Relaxed structures: amorphous Ni43Co28Si17B12

A learned potential made each cell by melting and quenching, and DFT then relaxed it at 0 K.

A cell of the glass, with its volume free (12 B, 28 Co, 43 Ni and 17 Si atoms), relaxed in r2SCAN:
100
Lattice="10.0744 0 0 0 10.0744 0 0 0 10.0744" pbc="T T T"
Si 0.804 0.477 0.022
Co 4.182 0.549 0.103
Ni 6.144 3.886 0.316
B 5.841 7.81 0.262
Si 7.977 2.503 0.49
Si 8.867 7.168 0.717
Co 2.383 1.906 0.886
Co 0.484 5.485 1.059
Si 2.946 5.701 1.123
Co 8.382 4.662 1.182
Co 6.28 1.191 1.3
Co 5.128 6.16 1.284
Si 1.261 7.571 1.292
Ni 7.363 8.766 1.262
Ni 2.501 9.426 1.316
Co 4.236 3.23 1.537
Ni 9.927 1.822 1.618
Co 9.729 9.408 1.754
Ni 5.084 8.887 1.925
Co 1.855 3.853 2.095
B 9.907 3.774 2.174
Si 4.146 0.883 2.406
Ni 7.198 6.201 2.531
Si 6.124 4.258 2.571
Ni 3.326 7.444 2.623
Co 1.586 0.864 2.824
Ni 8.084 2.779 2.823
Ni 9.298 7.217 2.851
Si 7.577 0.287 2.984
B 5.322 7.135 3.015
Ni 3.878 5.054 3.228
Ni 1.448 5.983 3.343
Ni 1.225 8.515 3.337
Co 5.734 2.209 3.526
Co 3.084 2.55 3.61
Co 9.233 5.015 3.663
Ni 9.615 0.772 3.85
Ni 6.993 8.155 3.757
B 9.421 8.896 3.87
Ni 0.659 2.988 3.955
Ni 3.184 9.736 4.063
B 2.258 4.356 4.222
Ni 5.682 10.064 4.391
Ni 5.861 5.994 4.579
B 7.914 6.352 4.563
B 1.696 1.334 4.743
Ni 7.098 4.062 4.689
Co 4.606 7.954 4.728
Ni 7.717 1.646 4.976
Si 4.79 3.734 4.96
Si 2.249 7.461 5.037
Ni 9.737 7.285 5.221
Ni 8.222 9.455 5.323
Ni 4.021 1.45 5.465
Si 9.148 3.497 5.453
Ni 0.87 9.53 5.471
Ni 1.018 5.232 5.6
Ni 3.577 5.542 5.672
Ni 2.252 3.12 5.943
Ni 0.098 1.724 6.111
B 5.153 6.91 6.304
Co 7.231 7.383 6.265
Si 6.017 1.24 6.391
Ni 3.313 9.053 6.436
Co 8.62 5.412 6.454
Ni 5.672 9.117 6.716
Si 2.174 0.83 6.765
Ni 7.285 3.002 6.888
Co 6.128 5.233 6.928
Si 9.202 8.451 7.117
Ni 4.516 3.288 7.163
Co 1.304 7.844 7.216
B 0.351 6.099 7.284
Ni 7.783 0.291 7.53
Co 0.321 3.996 7.642
Si 2.54 4.727 7.571
Co 3.479 6.985 7.619
Ni 0.231 0.178 7.906
Co 4.233 0.842 7.859
B 7.536 6.271 7.998
Si 9.05 2.097 8.202
Ni 5.679 7.266 8.314
B 4.36 8.911 8.293
B 5.963 3.905 8.402
Ni 1.834 2.091 8.525
Ni 7.945 4.119 8.813
Co 2.453 9.413 8.793
Co 6.34 1.89 8.883
Ni 9.341 5.979 8.915
Co 7.862 8.131 8.858
Ni 4.407 5.142 9.032
Co 1.705 6.36 9.104
Ni 6.04 9.541 9.285
Si 4.141 2.735 9.372
Ni 0.221 8.369 9.443
Co 2.249 4.087 9.791
Ni 8.541 0.418 9.885
Co 0.067 3.369 9.963
Co 6.999 6.166 9.984
Ni 3.823 7.758 10.002

A cell of the glass, with its volume free (12 B, 28 Co, 43 Ni and 17 Si atoms), relaxed in r2SCAN:
100
Lattice="10.0756 0 0 0 10.0756 0 0 0 10.0756" pbc="T T T"
Si 9.466 8.414 0.038
Ni 0.876 0.188 0.276
Co 1.65 7.723 0.311
Ni 7.092 6.295 0.405
Ni 5.909 0.296 0.508
Ni 2.98 5.56 0.544
Ni 3.16 1.007 0.599
Ni 0.634 4.564 0.714
Ni 8.967 2.792 0.92
B 8.61 4.917 1
Si 3.745 8.854 0.997
Ni 4.998 2.488 1.147
Si 2.869 3.41 1.094
Ni 6.714 3.944 1.212
Si 5.151 5.842 1.357
Ni 7.915 9.017 1.625
Co 5.677 8.066 1.747
Ni 9 6.778 1.84
Si 9.402 0.614 1.946
Co 1.122 2.103 1.936
Co 0.407 8.625 2.142
Co 7.194 1.404 2.287
Ni 3.225 7.096 2.352
Si 1.094 6.4 2.463
Ni 2.373 9.848 2.454
Co 4.893 0.581 2.719
B 7.85 3.403 2.745
Ni 4.266 4.455 2.758
Co 7.201 5.505 2.916
Co 3.281 2.196 2.954
Ni 9.516 4.612 2.961
B 6.487 9.509 3.019
Ni 1.873 4.349 3.053
Si 5.76 2.891 3.333
Ni 9.224 2.25 3.492
Co 5.277 6.518 3.633
Co 7.291 7.751 3.656
Ni 4.225 8.691 3.754
Ni 0.527 0.15 3.968
Co 8.25 9.92 4.019
Ni 9.645 7.945 4.23
Si 2.975 0.511 4.449
Ni 1.342 2.345 4.432
Co 1.95 8.289 4.486
Co 7.643 4.036 4.714
Ni 3.292 5.888 4.728
Co 0.929 6.029 4.754
Si 8.759 5.983 4.813
Ni 7.239 1.771 4.917
Ni 3.328 3.436 4.988
Ni 5.347 4.456 5.004
Co 4.875 1.717 5.127
B 1.646 4.268 5.132
Ni 5.992 9.63 5.058
Si 9.522 1.51 5.628
Ni 9.87 3.922 5.59
Si 4.721 7.53 5.626
Co 6.698 6.33 5.73
Si 7.731 8.345 5.853
B 2.28 7.04 6.047
Co 1.532 0.521 6.195
Co 9.674 9.332 6.214
Co 3.621 9.35 6.303
B 3.288 1.522 6.415
B 6.31 2.318 6.635
B 1.653 8.602 6.577
Co 1.681 2.837 6.824
Ni 2.298 5.202 6.889
Co 7.604 0.425 7.003
Co 8.264 2.863 7.048
Ni 0.427 6.985 7.005
Ni 6.459 4.274 7.118
Ni 8.607 5.455 7.072
Ni 4.328 3.196 7.158
Ni 4.693 5.905 7.167
Co 5.141 0.836 7.278
Co 5.946 8.436 7.421
Ni 9.961 1.259 7.921
Ni 2.832 7.511 8.023
Ni 8.367 8.109 8.087
Co 0.082 3.95 8.208
Si 6.784 6.295 8.191
Ni 2.5 1.034 8.339
Ni 0.75 9.047 8.307
B 6.428 0.124 8.634
B 3.492 5.563 8.655
Co 6.636 2.202 8.807
Co 2.603 3.736 8.917
Si 1.378 5.852 8.903
Ni 4.319 9.412 8.945
B 8.728 2.44 8.983
Si 4.391 2.056 9.129
Ni 7.893 4.277 9.217
Co 5.166 4.451 9.297
Ni 9.346 6.232 9.404
B 2.423 9.303 9.36
Ni 4.816 7.024 9.503
Ni 8.334 0.46 9.662
Si 0.935 2.343 9.689
Si 6.724 8.435 9.726

A cell of the glass, with its volume free (12 B, 28 Co, 43 Ni and 17 Si atoms), relaxed in r2SCAN:
100
Lattice="10.0643 0 0 0 10.0643 0 0 0 10.0643" pbc="T T T"
Co 8.408 8.199 0.008
Ni 5.273 -0.001 0.135
Co 3.113 4.45 0.084
Co 7.001 5.971 0.222
Si 7.83 2.758 0.316
Ni 9.487 4.181 0.344
Ni 1.126 6.019 0.418
Si 6.006 7.975 0.369
Ni 3.517 8.394 0.634
B 3.122 6.326 0.771
Si 1.978 0.428 0.9
B 1.242 3.873 0.85
Ni 10.01 1.848 1.032
Ni 1.068 8.309 1.417
Ni 6.004 1.955 1.498
Si 9.333 9.809 1.494
Ni 9.058 6.377 1.621
Si 4.359 3.505 1.732
Ni 2.344 2.449 1.79
Ni 4.914 5.836 1.765
Co 7.128 9.545 1.928
Co 3.977 0.507 2.043
Co 7.309 4.473 2.055
Ni 2.19 4.911 2.29
Si 6.971 6.87 2.41
Co 5.059 8.467 2.508
B 2.661 9.12 2.496
Ni 8.143 2.239 2.634
Co 3 7.151 2.648
Ni 9.846 4.236 2.707
B 0.647 2.442 2.807
Co 0.93 0.43 2.999
Si 0.673 6.481 3.104
Ni 9.427 8.376 3.25
Si 6.035 3.139 3.593
Ni 6.07 0.715 3.659
Co 4.04 2.123 3.661
Ni 3.985 4.611 3.759
Co 8.536 0.323 3.983
Ni 1.934 3.269 4.14
Ni 8.465 6.337 4.094
Co 6.9 8.476 4.068
Ni 6.168 5.428 4.153
Si 4.092 9.762 4.34
Co 9.711 2.365 4.446
Si 8.197 4.142 4.418
Ni 2.064 8.714 4.39
Co 2.366 6.108 4.605
Ni 4.578 7.36 4.656
B 0.182 9.517 4.856
Co 0.341 4.854 5.058
Ni 7.275 2.198 5.232
Ni 0.34 7.317 5.318
B 7.094 0.149 5.379
Ni 1.684 1.036 5.354
B 3.221 2.424 5.423
B 4.183 5.555 5.515
Co 4.878 3.578 5.71
Si 6.891 6.944 5.749
Co 5.096 1.279 5.842
Co 8.451 8.643 5.941
Co 5.674 8.986 6.21
Ni 9.371 0.87 6.29
Si 0.902 2.941 6.304
Ni 2.579 4.475 6.357
Ni 6.748 4.78 6.519
Co 8.952 5.817 6.548
Co 2.706 7.389 6.48
Ni 3.301 9.757 6.505
Ni 8.788 3.37 6.572
B 1.142 6 6.637
Co 0.989 9.139 6.744
Ni 5.055 6.51 7
Co 7.195 0.787 7.285
Co 3.121 2.205 7.36
Si 1.148 1.038 7.751
Ni 6.071 2.747 7.761
Co 0.134 7.343 7.914
Si 4.889 0.608 7.998
Co 4.372 4.388 7.987
Ni 0.495 4.526 8.027
Ni 7.407 6.838 8.01
Si 8.738 9.313 8.068
B 2.464 3.88 8.337
Co 4.158 8.252 8.255
B 6.174 5.243 8.449
Ni 2.432 6.009 8.358
Ni 6.492 8.905 8.46
Ni 9.319 2.104 8.582
Ni 7.934 4.296 8.571
Ni 2.826 0.129 8.942
Si 1.893 8.055 9.17
Ni 1.63 2.484 9.437
Si 9.119 6.087 9.389
B 6.093 1.74 9.503
Co 4.701 6.297 9.462
Ni 0.352 9.757 9.457
Ni 4.098 2.13 9.802
Ni 7.79 0.565 9.85
Ni 5.79 3.899 9.981

A cell of the glass, with its volume free (12 B, 28 Co, 43 Ni and 17 Si atoms), relaxed in r2SCAN:
100
Lattice="10.0748 0 0 0 10.0748 0 0 0 10.0748" pbc="T T T"
Ni 0.966 0.509 0.037
Co 3.565 1.277 0.149
Co 3.005 6.909 0.083
Ni 7.045 9.57 0.409
Co 2.564 3.679 0.475
Ni 8.833 6.026 0.508
Ni 5.114 3.363 0.627
Si 6.707 7.214 0.586
Si 2.545 9.202 0.818
Co 0.702 7.764 1.135
Ni 4.855 8.655 1.133
Co 6.702 5.063 1.284
B 0.745 4.219 1.494
Co 7.302 2.331 1.578
B 2.208 1.257 1.653
Co 5.497 0.982 1.764
Ni 4.58 6.304 1.787
Ni 8.854 0.373 1.899
Co 0.475 2.147 1.859
Si 2.465 5.469 1.928
Ni 8.879 4.046 2.056
Co 8.585 7.942 2.056
Co 3.701 2.555 2.372
Co 2.737 7.702 2.421
Co 0.191 5.939 2.494
B 8.232 5.93 2.498
Co 0.96 9.796 2.596
Co 3.512 0.062 2.706
Si 6.828 9.27 2.7
Si 5.003 4.418 2.789
Ni 6.516 6.965 2.99
Ni 1.424 3.863 3.324
B 8.017 2.968 3.479
Si 4.623 8.213 3.623
Ni 7.415 1.085 3.731
Ni 2.018 1.6 3.735
Si 0.521 7.825 3.689
Ni 7.107 4.752 3.791
Ni 5.68 2.639 3.932
Co 9.666 1.85 3.992
Ni 2.012 6.059 4.073
B 3.981 1.68 4.209
Co 8.973 9.42 4.167
Ni 5.269 0.211 4.346
Ni 8.639 6.769 4.426
Ni 9.493 4.4 4.504
Co 4.765 6.033 4.539
Ni 2.512 8.528 4.602
Co 3.47 3.649 4.678
Ni 6.706 8.355 4.903
Si 1.008 0.058 5.102
B 6.709 6.315 5.191
Ni 7.576 2.82 5.414
Ni 3.246 0.552 5.66
Si 5.706 4.251 5.685
Co 1.269 2.256 5.853
Ni 1.518 4.657 5.898
Si 3.01 6.692 5.897
Ni 6.807 0.649 6.071
Ni 9.982 8.315 6.149
B 8.119 9.203 6.077
Ni 9.204 0.841 6.181
Ni 4.601 8.476 6.16
Ni 4.806 2.315 6.441
Ni 7.766 4.996 6.424
Si 9.823 6.038 6.36
Si 9.531 3.372 6.496
B 2.915 2.941 6.646
Ni 7.776 7.37 6.848
B 6.463 8.954 6.92
Co 3.757 4.772 7.013
Co 5.668 6.276 6.958
Ni 2.288 8.727 6.959
Ni 5.161 0.298 7.715
Ni 1.665 6.319 7.747
Co 7.832 2.297 7.767
Si 0.455 9.848 7.772
Co 2.569 1.207 7.886
Ni 6.006 3.91 8.024
Co 0.149 1.906 8.132
Si 3.864 7.15 8.089
Ni 8.092 9.675 8.104
Co 1.754 3.723 8.161
Ni 9.371 4.752 8.31
Ni 9.441 7.204 8.533
Si 4.011 3.002 8.655
Ni 5.883 8.187 8.694
Ni 7.243 5.933 8.819
B 2.878 5.174 9.005
Ni 3.566 9.203 8.953
Ni 1.308 8.314 9.073
Ni 6.156 1.696 9.426
B 1.754 2.211 9.474
Co 4.896 5.553 9.49
Si 7.661 3.77 9.724
B 5.234 10.033 9.732
Co 8.585 1.417 9.843
Co 10.072 3.249 9.988
Ni 1.031 5.554 10.033
Si 9.216 9.004 10.057
